Relaxed structures: In0.125Al0.625Ga0.25As0.5Sb0.5/InP on InP(001)

Each layer is strained to the substrate's lattice, and an alloy is one quasirandom cell.

A superlattice of the two layers (Al15As10Ga6In27P24Sb14), relaxed in r2SCAN:
96
Lattice="8.3226 0 0 0 8.3226 0 0 0 35.706" pbc="T T T"
Ga 4.176 0.031 0.681
Al 0.056 4.185 0.693
Al 4.098 4.171 0.677
Ga 8.312 8.316 0.658
As 2.086 4.239 2.068
Sb 6.227 4.148 2.229
Sb 2.073 8.267 2.196
Sb 6.257 0.033 2.272
In 2.041 2.233 3.739
Al 2.105 6.088 3.652
Al 6.212 6.231 3.804
Al 6.324 2.116 3.887
As 8.286 2.237 5.315
Sb 0.045 6.117 5.265
Sb 4.211 2.105 5.447
Sb 4.107 6.197 5.374
In 0.088 0.1 6.778
Al 0 4.07 6.92
Ga 4.047 8.3 6.932
Al 4.168 4.165 7.053
As 2.046 4.127 8.342
As 2.114 0.022 8.418
Sb 6.19 0.004 8.419
As 6.287 4.122 8.351
Al 2 6.221 9.695
Ga 2.089 2.093 9.787
Al 6.359 6.097 9.791
Al 6.241 2.194 9.882
As 0.034 2.109 11.188
As 4.135 2.147 11.212
As 0.042 6.196 11.178
Sb 4.155 6.193 11.222
Ga 8.321 8.313 12.495
Ga 4.187 0.117 12.593
Al 0.104 4.156 12.604
Al 4.053 4.05 12.76
Sb 6.289 0.046 14.146
As 2.031 4.174 14.122
Sb 2.06 8.273 14.074
Sb 6.289 4.102 14.169
Al 2.077 6.125 15.583
Al 6.232 6.237 15.678
In 1.955 2.134 15.765
Al 6.391 2.075 15.837
Sb 0.022 6.229 17.204
Sb 4.124 6.221 17.213
Sb 4.237 2.086 17.309
As 8.249 2.092 17.39
In 0.002 0.028 18.975
In 8.301 4.136 19.002
In 4.143 8.294 19.044
In 4.173 4.178 19.069
P 2.055 0.004 20.483
P 2.059 4.154 20.479
P 6.255 4.169 20.512
P 6.252 8.307 20.47
In 6.239 2.066 21.948
In 2.058 6.239 21.945
In 2.074 2.081 21.957
In 6.257 6.25 21.969
P 4.159 2.078 23.411
P 8.316 2.077 23.419
P 0.003 6.244 23.437
P 4.151 6.245 23.4
In 0 0.005 24.892
In 4.157 4.166 24.871
In 8.32 4.156 24.888
In 4.156 8.32 24.876
P 2.082 0.003 26.347
P 6.235 0.002 26.343
P 2.082 4.163 26.345
P 6.234 4.164 26.341
In 2.081 2.083 27.81
In 6.238 2.085 27.806
In 2.081 6.246 27.811
In 6.237 6.244 27.806
P 4.16 2.084 29.272
P 8.32 2.086 29.27
P 4.161 6.249 29.275
P 8.318 6.249 29.268
In 4.167 0.008 30.74
In 8.313 0.005 30.736
In 0.002 4.169 30.732
In 4.157 4.164 30.733
P 2.077 0.005 32.189
P 6.242 0.014 32.216
P 2.08 4.172 32.2
P 6.241 4.163 32.188
In 2.072 2.08 33.65
In 6.248 2.103 33.678
In 6.235 6.236 33.655
In 2.088 6.258 33.663
P 4.147 2.099 35.137
P 8.317 6.24 35.126
P 4.168 6.255 35.15
P 0.011 2.099 35.157
